Relaxed surfaces of HfTaCN (P63mc)

Miller indices refer to the conventional cell with roughly a = 3.1 Å, c = 10.6 Å. A slab's termination, or an adsorbate's site, needn't be the most stable one. Unless it was free, the lattice is the bulk crystal's, which may come from another functional.

A (10-10) slab (8 C, 8 Hf, 8 N and 8 Ta atoms), relaxed in r2SCAN:
32
Lattice="3.138 0 0 0 10.6706 0 0 0 26.7762" pbc="T T F"
Ta 1.569 7.985 7.791
C 0 6.619 8.351
N 0 9.37 8.412
Hf 1.569 5.377 9.346
Hf 1.569 10.647 9.366
C 0 1.332 10.149
N 0 4.05 10.256
Ta 0 7.976 10.255
Ta 1.569 2.62 11.055
C 1.569 6.656 11.119
N 1.569 9.386 11.11
Hf 0 0.066 12.039
Hf 0 5.357 12.04
C 1.569 1.351 12.913
N 1.569 4.021 12.941
Ta 1.569 7.971 12.959
Ta 0 2.636 13.817
N 0 9.356 13.836
C 0 6.687 13.863
Hf 1.569 0.022 14.736
Hf 1.569 5.401 14.737
C 0 1.321 15.657
N 0 4.051 15.666
Ta 0 7.955 15.722
Ta 1.569 2.641 16.521
N 1.569 9.386 16.521
C 1.569 6.668 16.627
Hf 0 0.042 17.43
Hf 0 5.312 17.41
C 1.569 1.283 18.425
N 1.569 4.035 18.364
Ta 0 2.65 18.985

A (10-11) slab (8 C, 8 Hf, 8 N and 8 Ta atoms), relaxed in r2SCAN with the first 15 atoms held:
32
Lattice="3.138 0 0 1.569 11.0113 0 0 0 26.5074" pbc="T T F"
Ta 3.138 0.761 11.107
Hf 3.138 9.035 11.344
Ta 1.569 6.155 11.546
C 3.138 4.675 12.104
C 1.569 10.069 12.543
Hf 1.569 3.194 12.661
N 3.138 7.28 12.767
N 3.138 1.662 13.206
Ta 1.569 0.09 13.74
Hf 1.569 8.364 13.978
Ta 3.138 5.484 14.179
C 1.569 4.004 14.737
C 3.138 9.398 15.176
Hf 3.138 2.523 15.295
N 1.569 6.609 15.401
N 3.138 8.368 7.825
Hf 1.569 9.496 8.68
Ta 3.138 6.828 9.09
C 1.569 5.326 9.331
C 3.138 10.704 9.877
Hf 3.138 3.878 10.048
N 1.569 7.951 10.182
N 1.569 2.354 10.619
N 1.569 1.028 15.885
Ta 1.569 10.458 16.353
Ta 1.569 4.773 16.713
Hf 3.138 7.653 16.686
C 3.138 3.42 17.426
Hf 1.569 1.869 17.872
C 1.569 8.716 17.884
N 3.138 0.385 18.486
Ta 3.138 9.911 18.746

A (20-21) slab (16 C, 16 Hf, 16 N and 16 Ta atoms), relaxed in r2SCAN with the first 28 atoms held:
64
Lattice="3.138 0 0 1.569 21.5136 0 0 0 27.6293" pbc="T T F"
N 1.569 19.296 11.544
Ta 1.569 7.101 11.817
Hf 3.138 15.228 11.939
Ta 3.138 1.694 12.042
C 1.569 11.108 12.327
C 3.138 5.701 12.552
Hf 3.138 20.52 12.613
N 1.569 13.774 12.667
N 3.138 8.367 12.892
Ta 1.569 17.687 13.165
Hf 1.569 4.299 13.287
Ta 3.138 12.28 13.39
C 3.138 0.179 13.675
C 3.138 16.286 13.9
N 3.138 2.846 14.015
Hf 1.569 9.592 13.961
N 3.138 18.952 14.24
Ta 3.138 6.758 14.513
Hf 1.569 14.884 14.635
Ta 1.569 1.351 14.738
C 3.138 10.765 15.023
C 1.569 5.358 15.248
Hf 1.569 20.177 15.309
N 3.138 13.431 15.363
N 1.569 8.024 15.587
Ta 3.138 17.343 15.861
Hf 3.138 3.956 15.983
Ta 1.569 11.936 16.086
N 3.138 8.815 7.856
Ta 1.569 18.363 8.059
C 3.138 16.931 8.438
Hf 1.569 10.04 8.571
N 3.138 19.659 8.857
Ta 3.138 7.457 9.306
Hf 1.569 15.562 9.264
C 3.138 11.402 9.574
C 1.569 6.002 9.723
N 3.138 14.127 9.999
Hf 1.569 20.798 9.975
N 1.569 8.712 10.257
Ta 3.138 18.033 10.495
Hf 3.138 4.655 10.612
Ta 1.569 12.595 10.618
C 1.569 0.522 10.944
C 1.569 16.613 11.178
Hf 3.138 9.956 11.296
N 1.569 3.214 11.367
C 3.138 21.341 16.392
C 1.569 15.938 16.627
N 1.569 2.535 16.748
Hf 3.138 9.208 16.74
N 1.569 18.647 16.886
Ta 1.569 6.353 17.119
Hf 3.138 14.493 17.257
Ta 3.138 1.031 17.418
C 1.569 10.402 17.802
C 3.138 5.096 17.995
Hf 3.138 19.842 17.974
N 1.569 13.134 18.075
Ta 3.138 11.685 18.525
Hf 1.569 3.611 18.621
C 1.569 20.954 19.131
N 3.138 2.191 19.402
Ta 1.569 0.738 19.846

A (10-12) slab (10 C, 10 Hf, 10 N and 10 Ta atoms), relaxed in r2SCAN with the first 14 atoms held:
40
Lattice="3.138 0 0 0 11.9751 0 0 0 27.5021" pbc="T T F"
N 0 11.448 11.536
Ta 1.569 9.797 11.712
N 0 5.049 12.343
C 1.569 7.819 12.737
Ta 0 2.987 13.326
C 1.569 1.421 13.545
Hf 1.569 5.841 13.763
Hf 0 11.828 13.763
N 1.569 10.214 13.957
Ta 0 8.563 14.133
N 1.569 3.816 14.765
C 0 6.586 15.159
Ta 1.569 1.754 15.747
C 0 0.187 15.966
N 0 7.19 7.749
C 1.569 3.92 8.575
Ta 0 5.44 8.68
Hf 1.569 8.201 8.721
Hf 0 2.327 8.927
N 1.569 0.676 9.118
Ta 0 11.072 9.455
N 1.569 6.298 9.975
C 0 9.061 10.253
Ta 1.569 4.221 10.944
C 0 2.647 11.086
Hf 0 7.144 11.332
Hf 1.569 1.096 11.351
Hf 0 4.512 16.204
Hf 1.569 10.587 16.162
N 0 8.994 16.42
Ta 1.569 7.349 16.513
N 0 2.567 17.227
C 1.569 5.327 17.552
Ta 0 0.484 18.071
C 1.569 10.971 18.444
Hf 0 9.305 18.545
Hf 1.569 3.439 18.831
Ta 0 6.122 18.843
N 1.569 7.737 18.859
C 0 4.458 19.873

A (20-23) slab (18 C, 18 Hf, 18 N and 18 Ta atoms), relaxed in r2SCAN with the first 27 atoms held:
72
Lattice="3.138 0 0 1.569 22.8455 0 0 0 27.8313" pbc="T T F"
C 3.138 3.644 11.618
Hf 1.569 2.109 12.001
N 3.138 0.525 12.366
Ta 3.138 16.117 12.504
N 3.138 6.155 12.577
Hf 1.569 19.001 12.636
C 1.569 8.952 12.676
Ta 3.138 21.747 12.715
C 1.569 14.582 12.887
Hf 3.138 13.047 13.271
N 1.569 11.463 13.635
Ta 3.138 4.209 13.773
N 1.569 17.093 13.847
Hf 1.569 7.093 13.905
C 3.138 19.89 13.945
Ta 3.138 9.84 13.985
C 1.569 2.675 14.157
Hf 3.138 1.139 14.54
N 3.138 22.4 14.904
Ta 1.569 15.147 15.042
N 1.569 5.186 15.116
C 3.138 7.982 15.214
Hf 3.138 18.031 15.175
Ta 1.569 20.777 15.254
C 3.138 13.612 15.426
Hf 1.569 12.077 15.809
N 3.138 10.493 16.174
Hf 1.569 20.63 7.741
N 3.138 7.763 7.804
Hf 1.569 8.797 8.78
C 3.138 21.731 8.779
Ta 3.138 6.109 8.895
N 1.569 18.934 8.901
C 1.569 4.608 8.952
Hf 3.138 3.069 9.486
N 1.569 1.496 9.841
N 1.569 7.116 10.109
C 3.138 9.896 10.065
Ta 1.569 17.116 10.121
Ta 1.569 22.667 10.086
C 3.138 15.586 10.219
Hf 3.138 19.864 10.154
Hf 1.569 14.062 10.745
N 3.138 12.461 11.113
Ta 1.569 5.181 11.278
Hf 3.138 8.088 11.411
Ta 1.569 10.821 11.353
N 3.138 18.022 11.385
C 1.569 20.879 11.419
Ta 1.569 3.24 16.278
N 3.138 16.132 16.374
Ta 1.569 8.898 16.483
C 1.569 18.895 16.52
C 3.138 1.662 16.638
Hf 3.138 5.969 16.643
Hf 1.569 0.169 17.024
Ta 3.138 14.144 17.476
N 1.569 21.462 17.471
N 3.138 4.084 17.591
C 1.569 7.027 17.84
Hf 1.569 17.011 17.802
Ta 3.138 19.849 17.776
C 1.569 12.729 18.028
Hf 3.138 11.127 18.271
Ta 3.138 2.275 18.625
N 1.569 9.61 18.742
Ta 3.138 8.109 18.815
C 3.138 17.953 19.108
C 1.569 0.896 19.245
Hf 1.569 22.099 19.519
N 3.138 20.573 19.998
Ta 1.569 19.062 20.092
